Relaxed structures: Cmcm ZrSi2(001) on F-43m BN(110)

3 cells of ZrSi2(001) on 9 of BN(110), with [110] along [1-10]; the film is strained by +1.4% and +0.1% in the plane and −0.3% along its normal. The learned potential PET-MAD placed the film on the substrate, for up to three pairs of terminations. DFT then relaxed up to 6 Å on each side of the interface, with the rest of the substrate held and the rest of the film rigid, and the same atoms of each slab alone.

The interface (99 B, 99 N, 42 Si and 21 Zr atoms), relaxed in r2SCAN+rVV10:
261
Lattice="-7.6592 0 0 -2.5531 -10.8317 0 0 0 40.32" pbc="T T F"
N -8.936 -8.067 7.269
N -6.383 -8.067 7.269
N -3.83 -8.067 7.269
N -6.383 -4.457 7.269
N -3.83 -4.457 7.269
N -1.277 -4.457 7.269
N -6.383 -0.846 7.269
N -3.83 -0.846 7.269
N -1.277 -0.846 7.269
B -7.66 -7.411 7.488
B -5.107 -7.411 7.488
B -2.554 -7.411 7.488
B -7.66 -3.8 7.488
B -5.107 -3.8 7.488
B -2.554 -3.8 7.488
B -7.66 -0.19 7.488
B -5.107 -0.19 7.488
B -2.554 -0.19 7.488
N -7.659 -9.908 8.51
N -5.106 -9.908 8.51
N -2.553 -9.908 8.51
B -8.936 -9.031 8.492
B -6.383 -9.031 8.492
B -3.83 -9.031 8.492
N -7.66 -6.298 8.51
N -5.106 -6.298 8.51
N -2.553 -6.298 8.51
B -6.383 -5.42 8.492
B -3.83 -5.42 8.492
B -1.277 -5.42 8.492
N -7.66 -2.687 8.51
N -5.106 -2.687 8.51
N -2.553 -2.687 8.51
B -6.383 -1.809 8.492
B -3.83 -1.809 8.492
B -1.277 -1.809 8.492
N -8.936 -8.125 9.817
N -6.383 -8.125 9.817
N -3.83 -8.125 9.817
B -7.659 -7.225 9.833
B -5.106 -7.225 9.833
B -2.553 -7.225 9.833
N -6.383 -4.515 9.817
N -3.83 -4.515 9.817
N -1.277 -4.515 9.817
B -7.659 -3.614 9.833
B -5.106 -3.614 9.833
B -2.553 -3.614 9.833
N -6.383 -0.904 9.817
N -3.83 -0.904 9.817
N -1.277 -0.904 9.817
B -7.659 -0.004 9.833
B -5.106 -0.004 9.833
B -2.553 -0.004 9.833
N -7.659 -9.929 11.085
N -5.106 -9.929 11.085
N -2.553 -9.929 11.085
B -8.936 -9.026 11.085
B -6.383 -9.026 11.085
B -3.83 -9.026 11.085
N -7.659 -6.319 11.085
N -5.106 -6.319 11.085
N -2.553 -6.319 11.085
B -6.383 -5.416 11.085
B -3.83 -5.416 11.085
B -1.277 -5.416 11.085
N -7.659 -2.708 11.085
N -5.106 -2.708 11.085
N -2.553 -2.708 11.085
B -6.383 -1.805 11.085
B -3.83 -1.805 11.085
B -1.276 -1.805 11.085
N -8.936 -8.124 12.362
N -6.383 -8.124 12.362
N -3.83 -8.124 12.362
B -7.659 -7.221 12.362
B -5.106 -7.221 12.362
B -2.553 -7.221 12.362
N -6.383 -4.513 12.362
N -3.83 -4.513 12.362
N -1.276 -4.513 12.362
B -7.659 -3.611 12.362
B -5.106 -3.611 12.362
B -2.553 -3.611 12.362
N -6.383 -0.903 12.362
N -3.83 -0.903 12.362
N -1.276 -0.903 12.362
B -5.106 0 12.362
B -2.553 0 12.362
B 0 0 12.362
N -7.659 -9.929 13.638
N -5.106 -9.929 13.638
N -2.553 -9.929 13.638
B -8.936 -9.026 13.638
B -6.383 -9.026 13.638
B -3.83 -9.026 13.638
N -7.659 -6.319 13.638
N -5.106 -6.319 13.638
N -2.553 -6.319 13.638
B -6.383 -5.416 13.638
B -3.83 -5.416 13.638
B -1.277 -5.416 13.638
N -7.659 -2.708 13.638
N -5.106 -2.708 13.638
N -2.553 -2.708 13.638
B -6.383 -1.805 13.638
B -3.83 -1.805 13.638
B -1.276 -1.805 13.638
N -8.936 -8.124 14.915
N -6.383 -8.124 14.915
N -3.83 -8.124 14.915
B -7.659 -7.221 14.915
B -5.106 -7.221 14.915
B -2.553 -7.221 14.915
N -6.383 -4.513 14.915
N -3.83 -4.513 14.915
N -1.276 -4.513 14.915
B -7.659 -3.611 14.915
B -5.106 -3.611 14.915
B -2.553 -3.611 14.915
N -6.383 -0.903 14.915
N -3.83 -0.903 14.915
N -1.276 -0.903 14.915
B -5.106 0 14.915
B -2.553 0 14.915
B 0 0 14.915
N -7.659 -9.929 16.191
N -5.106 -9.929 16.191
N -2.553 -9.929 16.191
B -8.936 -9.026 16.191
B -6.383 -9.026 16.191
B -3.83 -9.026 16.191
N -7.659 -6.319 16.191
N -5.106 -6.319 16.191
N -2.553 -6.319 16.191
B -6.383 -5.416 16.191
B -3.83 -5.416 16.191
B -1.276 -5.416 16.191
N -7.659 -2.708 16.191
N -5.106 -2.708 16.191
N -2.553 -2.708 16.191
B -6.383 -1.805 16.191
B -3.83 -1.805 16.191
B -1.276 -1.805 16.191
B -5.113 -7.228 17.45
B -7.655 -3.623 17.435
N -1.274 -0.905 17.45
B -7.653 -0.005 17.44
B -2.559 -0.017 17.447
N -8.934 -8.12 17.466
N -6.383 -8.13 17.456
N -3.834 -8.117 17.463
B -7.66 -7.231 17.458
B -2.552 -7.217 17.466
N -6.383 -4.518 17.465
N -3.83 -4.514 17.481
N -1.279 -4.519 17.459
B -5.103 -3.61 17.495
B -2.557 -3.612 17.471
N -6.377 -0.9 17.466
N -3.831 -0.911 17.46
B -5.101 -0.003 17.483
N -5.099 -9.927 18.75
N -2.553 -9.882 18.721
B -3.835 -9.031 18.728
N -7.646 -2.685 18.726
N -2.551 -2.707 18.744
B -1.271 -1.829 18.735
N -7.661 -9.922 18.783
B -6.395 -9.06 18.762
B -8.927 -9.02 18.77
N -7.669 -6.313 18.761
N -5.108 -6.307 18.781
N -2.568 -6.303 18.754
B -6.399 -5.43 18.775
B -3.826 -5.402 18.782
B -1.283 -5.426 18.752
N -5.102 -2.714 18.803
B -6.364 -1.805 18.781
B -3.827 -1.822 18.779
B -7.64 -3.745 19.739
B -5.147 -7.399 19.819
B -2.535 -0.17 19.831
B -7.66 -0.066 19.791
B -7.654 -7.332 19.909
N -1.231 -0.877 19.934
N -8.957 -8.064 19.989
N -6.389 -8.105 19.963
N -3.87 -8.133 20.009
B -2.592 -7.226 19.993
N -6.44 -4.505 20.004
N -1.253 -4.455 19.96
B -2.534 -3.609 20.022
N -3.779 -0.893 19.985
N -6.419 -0.85 19.99
N -3.802 -4.531 20.071
B -5.133 -3.692 20.108
B -5.072 -0.088 20.057
Si -3.938 -9.255 21.704
Si -3.258 -5.675 21.668
Si -2.558 -2.346 21.824
Zr -8.192 -4.633 22.03
Zr -7.562 -0.962 22.012
Si -7.528 -10.387 22.14
Si -5.625 -3.131 22.091
Zr -9.12 -8.103 22.169
Si -6.603 -6.86 22.207
Si -1.062 -2.608 23.741
Zr -2.775 -0.171 23.727
Si -2.662 -9.81 23.814
Si -6.997 -8.68 23.809
Zr -4.447 -7.378 23.766
Si -1.885 -6.13 23.816
Si -6.118 -5.008 23.795
Si -5.314 -1.411 23.757
Zr -3.618 -3.847 23.906
Si -7.433 -10.509 25.65
Si -4.129 -9.426 25.628
Si -2.428 -2.18 25.642
Zr -9.119 -8.185 25.678
Si -6.589 -6.887 25.653
Si -3.293 -5.821 25.676
Zr -8.268 -4.562 25.666
Si -5.753 -3.275 25.657
Zr -7.422 -0.974 25.652
Si -2.641 -9.799 27.489
Si -7.011 -8.707 27.491
Zr -4.498 -7.42 27.49
Si -1.79 -6.189 27.489
Si -6.16 -5.097 27.491
Zr -3.647 -3.809 27.49
Si -0.939 -2.578 27.489
Si -5.309 -1.486 27.491
Zr -2.796 -0.199 27.49
Si -7.429 -10.503 29.276
Si -4.177 -9.408 29.32
Zr -9.094 -8.183 29.294
Si -6.578 -6.893 29.276
Si -3.326 -5.797 29.32
Zr -8.243 -4.573 29.294
Si -5.727 -3.282 29.276
Si -2.475 -2.187 29.32
Zr -7.392 -0.962 29.294
Si -2.686 -9.789 31.122
Si -1.835 -6.179 31.122
Si -0.983 -2.568 31.122
Si -7.012 -8.707 31.167
Zr -4.478 -7.425 31.209
Si -6.161 -5.096 31.167
Zr -3.627 -3.815 31.209
Si -5.31 -1.486 31.167
Zr -2.776 -0.204 31.209
Si -7.528 -10.478 32.8
Si -6.677 -6.867 32.8
Si -5.826 -3.256 32.8
Zr -9.123 -8.181 32.868
Zr -8.272 -4.571 32.868
Zr -7.421 -0.96 32.868
Si -3.89 -9.496 33.117
Si -3.039 -5.886 33.117
Si -2.188 -2.275 33.117

The strained slab of Cmcm ZrSi2(001) alone (42 Si and 21 Zr atoms), relaxed in r2SCAN+rVV10:
63
Lattice="-7.6592 0 0 -2.5531 -10.8317 0 0 0 25.6" pbc="T T F"
Si -3.928 -9.293 7.183
Si -3.077 -5.682 7.183
Si -2.226 -2.071 7.183
Si -7.528 -10.294 7.423
Zr -9.169 -7.98 7.385
Si -6.677 -6.684 7.423
Zr -8.319 -4.369 7.385
Si -5.826 -3.073 7.423
Zr -7.467 -0.759 7.385
Si -2.67 -9.602 9.144
Si -7.034 -8.511 9.065
Zr -4.489 -7.242 9.069
Si -1.819 -5.992 9.144
Si -6.183 -4.901 9.065
Zr -3.639 -3.631 9.069
Si -0.968 -2.381 9.144
Si -5.331 -1.29 9.065
Zr -2.788 -0.02 9.069
Si -4.172 -9.228 10.949
Si -3.321 -5.617 10.949
Si -2.47 -2.007 10.949
Si -7.468 -10.318 10.956
Zr -9.138 -7.994 10.976
Si -6.616 -6.707 10.956
Zr -8.287 -4.383 10.976
Si -5.765 -3.096 10.956
Zr -7.436 -0.772 10.976
Si -2.675 -9.611 12.801
Si -7.045 -8.519 12.803
Zr -4.532 -7.232 12.802
Si -1.824 -6 12.801
Si -6.194 -4.909 12.803
Zr -3.68 -3.621 12.802
Si -0.973 -2.39 12.801
Si -5.343 -1.298 12.803
Zr -2.829 -0.01 12.802
Si -7.463 -10.315 14.588
Si -4.211 -9.22 14.632
Zr -9.128 -7.995 14.606
Si -6.612 -6.705 14.588
Si -3.36 -5.609 14.632
Zr -8.277 -4.384 14.606
Si -5.761 -3.094 14.588
Si -2.509 -1.998 14.632
Zr -7.426 -0.774 14.606
Si -2.719 -9.601 16.434
Si -1.868 -5.99 16.434
Si -1.017 -2.38 16.434
Si -7.046 -8.519 16.479
Zr -4.512 -7.237 16.521
Si -6.195 -4.908 16.479
Zr -3.661 -3.627 16.521
Si -5.344 -1.298 16.479
Zr -2.81 -0.016 16.521
Si -7.562 -10.29 18.112
Si -6.711 -6.679 18.112
Si -5.86 -3.068 18.112
Zr -9.157 -7.993 18.18
Zr -8.306 -4.383 18.18
Zr -7.455 -0.772 18.18
Si -3.924 -9.308 18.429
Si -3.073 -5.698 18.429
Si -2.222 -2.087 18.429
